Relaxed crystal structures

Bi3Se4 (R-3m), relaxed in rev-vdW-DF2:
{"group": "R-3m", "cell": {"a": 4.347, "c": 37.361}, "sites": [["Bi", "3a", 0, 0, 0], ["Bi", "6c", 0, 0, 0.4293], ["Se", "6c", 0, 0, 0.1338], ["Se", "6c", 0, 0, 0.2896]]}

In3S4 (R-3m), relaxed in r2SCAN+rVV10:
{"group": "R-3m", "cell": {"a": 3.841, "c": 36.498}, "sites": [["In", "3a", 0, 0, 0], ["In", "6c", 0, 0, 0.4266], ["S", "6c", 0, 0, 0.126], ["S", "6c", 0, 0, 0.2908]]}

Ga3Se4 (R-3m), relaxed in r2SCAN+rVV10:
{"group": "R-3m", "cell": {"a": 3.737, "c": 37.063}, "sites": [["Ga", "3a", 0, 0, 0], ["Ga", "6c", 0, 0, 0.4246], ["Se", "6c", 0, 0, 0.1238], ["Se", "6c", 0, 0, 0.2926]]}

Tl3S4 (R-3m), relaxed in r2SCAN+rVV10:
{"group": "R-3m", "cell": {"a": 3.955, "c": 36.317}, "sites": [["Tl", "3a", 0, 0, 0], ["Tl", "6c", 0, 0, 0.4289], ["S", "6c", 0, 0, 0.1301], ["S", "6c", 0, 0, 0.2885]]}

In3Se4 (R-3m), relaxed in rev-vdW-DF2:
{"group": "R-3m", "cell": {"a": 4.032, "c": 38.053}, "sites": [["In", "3a", 0, 0, 0], ["In", "6c", 0, 0, 0.4275], ["Se", "6c", 0, 0, 0.129], ["Se", "6c", 0, 0, 0.2898]]}
